Relaxed structures: P4/nmm CuMnAs(001) on P63/mmc Tl(10-10)

4 cells of CuMnAs(001) on 3 of Tl(10-10), with [110] along [0001]; the film is strained by +3.6% and −1.7% in the plane and −1.0% along its normal. The learned potential PET-MAD placed the film on the substrate, for up to three pairs of terminations. DFT then relaxed up to 6 Å on each side of the interface, with the rest of the substrate held and the rest of the film rigid, and the same atoms of each slab alone.

The interface (16 As, 16 Cu, 16 Mn and 24 Tl atoms), relaxed in r2SCAN+rVV10:
72
Lattice="0 5.5329 0 -10.4966 0 0 0 0 35.84" pbc="T T F"
Tl -8.76 4.152 6.651
Tl -5.261 4.152 6.651
Tl -1.762 4.152 6.651
Tl -7.019 1.386 7.592
Tl -3.52 1.386 7.592
Tl -0.021 1.386 7.592
Tl -7.007 4.151 9.665
Tl -3.508 4.151 9.665
Tl -0.009 4.151 9.665
Tl -8.761 1.386 10.619
Tl -5.262 1.386 10.619
Tl -1.763 1.386 10.619
Tl -8.668 4.088 12.845
Tl -5.188 4.071 12.756
Tl -1.694 4.087 12.83
Tl -10.447 1.316 13.478
Tl -6.888 1.291 13.539
Tl -3.491 1.284 13.538
Tl -6.938 3.747 16.004
Tl -3.39 3.749 15.966
Tl -8.659 0.947 16.195
Tl -1.703 0.949 16.227
Tl -10.406 3.724 16.166
Tl -5.156 0.965 16.385
Cu -3.747 2.374 18.436
Cu -3.747 5.087 18.448
Cu -8.998 2.405 18.465
Cu -6.413 2.386 18.452
Cu -1.154 2.398 18.472
Cu -8.998 5.05 18.48
Cu -6.413 5.076 18.463
Cu -1.152 5.058 18.486
As -7.703 0.965 20.021
As -2.454 0.965 20.022
As -5.072 3.727 20.031
As -10.325 3.723 20.055
Mn -10.324 0.961 20.463
Mn -5.078 0.962 20.46
Mn -7.687 3.725 20.487
Mn -2.468 3.726 20.483
Mn -7.7 0.957 22.516
Mn -2.453 0.957 22.518
Mn -10.325 3.724 22.54
Mn -5.076 3.726 22.52
As -10.324 0.957 22.966
As -5.077 0.958 22.965
As -7.699 3.724 22.976
As -2.454 3.724 22.974
Cu -9.012 2.341 24.621
Cu -6.388 2.341 24.621
Cu -3.764 2.341 24.621
Cu -1.14 2.341 24.621
Cu -9.012 5.107 24.621
Cu -6.388 5.107 24.621
Cu -3.764 5.107 24.621
Cu -1.14 5.107 24.621
As -7.7 0.958 26.259
As -2.452 0.958 26.259
As -10.325 3.724 26.259
As -5.076 3.724 26.259
Mn -10.325 0.958 26.729
Mn -5.076 0.958 26.729
Mn -7.7 3.724 26.729
Mn -2.452 3.724 26.729
Mn -7.7 0.958 28.718
Mn -2.452 0.958 28.718
Mn -10.325 3.724 28.718
Mn -5.076 3.724 28.718
As -10.325 0.958 29.188
As -5.076 0.958 29.188
As -7.7 3.724 29.188
As -2.452 3.724 29.188

The strained slab of P4/nmm CuMnAs(001) alone (16 As, 16 Cu and 16 Mn atoms), relaxed in r2SCAN+rVV10:
48
Lattice="0 5.5329 0 -10.4966 0 0 0 0 24" pbc="T T F"
Cu -9.009 2.335 6.73
Cu -6.385 2.336 6.73
Cu -3.761 2.335 6.73
Cu -1.137 2.336 6.73
Cu -9.009 5.102 6.73
Cu -6.385 5.101 6.73
Cu -3.761 5.102 6.73
Cu -1.137 5.101 6.73
As -7.697 0.952 8.215
As -2.449 0.952 8.215
As -10.322 3.718 8.215
As -5.073 3.718 8.215
Mn -10.322 0.952 8.653
Mn -5.074 0.952 8.653
Mn -7.698 3.719 8.653
Mn -2.449 3.719 8.653
Mn -7.7 0.954 10.716
Mn -2.452 0.954 10.716
Mn -10.324 3.72 10.716
Mn -5.076 3.72 10.716
As -10.325 0.954 11.164
As -5.076 0.954 11.164
As -7.7 3.72 11.164
As -2.452 3.72 11.164
Cu -9.013 2.337 12.819
Cu -6.389 2.337 12.819
Cu -3.765 2.337 12.819
Cu -1.141 2.337 12.819
Cu -9.013 5.104 12.819
Cu -6.389 5.104 12.819
Cu -3.765 5.104 12.819
Cu -1.141 5.104 12.819
As -7.701 0.954 14.458
As -2.453 0.954 14.458
As -10.325 3.72 14.458
As -5.077 3.72 14.458
Mn -10.325 0.954 14.927
Mn -5.077 0.954 14.927
Mn -7.701 3.72 14.927
Mn -2.453 3.72 14.927
Mn -7.701 0.954 16.916
Mn -2.453 0.954 16.916
Mn -10.325 3.72 16.916
Mn -5.077 3.72 16.916
As -10.325 0.954 17.386
As -5.077 0.954 17.386
As -7.701 3.72 17.386
As -2.453 3.72 17.386

The interface (16 As, 16 Cu, 16 Mn and 24 Tl atoms), relaxed in r2SCAN+rVV10:
72
Lattice="0 5.5329 0 -10.4966 0 0 0 0 36" pbc="T T F"
Tl -8.76 4.152 6.517
Tl -5.261 4.152 6.517
Tl -1.762 4.152 6.517
Tl -7.019 1.386 7.458
Tl -3.52 1.386 7.458
Tl -0.021 1.386 7.458
Tl -7.007 4.151 9.531
Tl -3.508 4.151 9.531
Tl -0.009 4.151 9.531
Tl -8.761 1.386 10.486
Tl -5.262 1.386 10.486
Tl -1.763 1.386 10.486
Tl -8.733 4.122 12.596
Tl -5.227 4.119 12.61
Tl -1.748 4.122 12.606
Tl -10.485 1.309 13.368
Tl -6.995 1.373 13.388
Tl -3.487 1.35 13.427
Tl -10.463 3.899 15.764
Tl -7 4.174 15.796
Tl -3.482 4.072 15.934
Tl -1.681 1.154 16.276
Tl -8.749 1.251 16.331
Tl -5.276 1.424 16.261
As -7.53 2.671 18.7
As -2.325 2.686 18.728
As -4.925 5.344 18.728
As -10.2 5.373 18.686
Mn -4.925 2.611 19.149
Mn -10.185 2.653 19.123
Mn -7.55 5.389 19.125
Mn -2.321 5.417 19.143
Mn -7.558 2.623 21.184
Mn -2.311 2.619 21.203
Mn -10.184 5.405 21.174
Mn -4.934 5.413 21.203
As -10.181 2.635 21.67
As -4.937 2.634 21.685
As -7.562 5.394 21.672
As -2.307 5.395 21.682
Cu -8.872 1.247 23.301
Cu -6.251 1.246 23.307
Cu -3.622 1.247 23.31
Cu -0.995 1.248 23.305
Cu -8.872 4.014 23.304
Cu -6.251 4.017 23.307
Cu -3.622 4.015 23.308
Cu -0.995 4.012 23.306
As -7.559 2.631 24.946
As -2.311 2.631 24.946
As -10.183 5.397 24.946
As -4.935 5.397 24.946
Mn -10.183 2.631 25.415
Mn -4.935 2.631 25.415
Mn -7.559 5.397 25.415
Mn -2.311 5.397 25.415
Mn -7.559 2.631 27.404
Mn -2.311 2.631 27.404
Mn -10.183 5.397 27.404
Mn -4.935 5.397 27.404
As -10.183 2.631 27.874
As -4.935 2.631 27.874
As -7.559 5.397 27.874
As -2.311 5.397 27.874
Cu -8.871 1.248 29.513
Cu -6.247 1.248 29.513
Cu -3.623 1.248 29.513
Cu -0.999 1.248 29.513
Cu -8.871 4.014 29.513
Cu -6.247 4.014 29.513
Cu -3.623 4.014 29.513
Cu -0.999 4.014 29.513

The strained slab of P4/nmm CuMnAs(001) alone (16 As, 16 Cu and 16 Mn atoms), relaxed in r2SCAN+rVV10:
48
Lattice="0 5.5329 0 -10.4966 0 0 0 0 24" pbc="T T F"
As -7.555 2.622 6.562
As -2.307 2.622 6.562
As -10.179 5.388 6.562
As -4.931 5.388 6.562
Mn -10.179 2.622 6.969
Mn -4.931 2.622 6.969
Mn -7.555 5.388 6.969
Mn -2.307 5.388 6.969
Mn -7.557 2.627 9.049
Mn -2.308 2.627 9.049
Mn -10.181 5.394 9.049
Mn -4.933 5.394 9.049
As -10.181 2.628 9.568
As -4.933 2.628 9.568
As -7.557 5.394 9.568
As -2.309 5.394 9.568
Cu -8.869 1.245 11.185
Cu -6.246 1.246 11.185
Cu -3.621 1.245 11.185
Cu -0.997 1.246 11.185
Cu -8.87 4.012 11.185
Cu -6.245 4.012 11.185
Cu -3.621 4.012 11.185
Cu -0.997 4.012 11.185
As -7.558 2.63 12.819
As -2.31 2.63 12.819
As -10.182 5.396 12.819
As -4.934 5.396 12.819
Mn -10.182 2.63 13.289
Mn -4.934 2.63 13.289
Mn -7.558 5.396 13.289
Mn -2.31 5.396 13.289
Mn -7.558 2.63 15.278
Mn -2.31 2.63 15.278
Mn -10.182 5.396 15.278
Mn -4.934 5.396 15.278
As -10.182 2.63 15.748
As -4.934 2.63 15.748
As -7.558 5.396 15.748
As -2.31 5.396 15.748
Cu -8.87 1.246 17.386
Cu -6.246 1.246 17.386
Cu -3.622 1.246 17.386
Cu -0.998 1.246 17.386
Cu -8.87 4.013 17.386
Cu -6.246 4.013 17.386
Cu -3.622 4.013 17.386
Cu -0.998 4.013 17.386
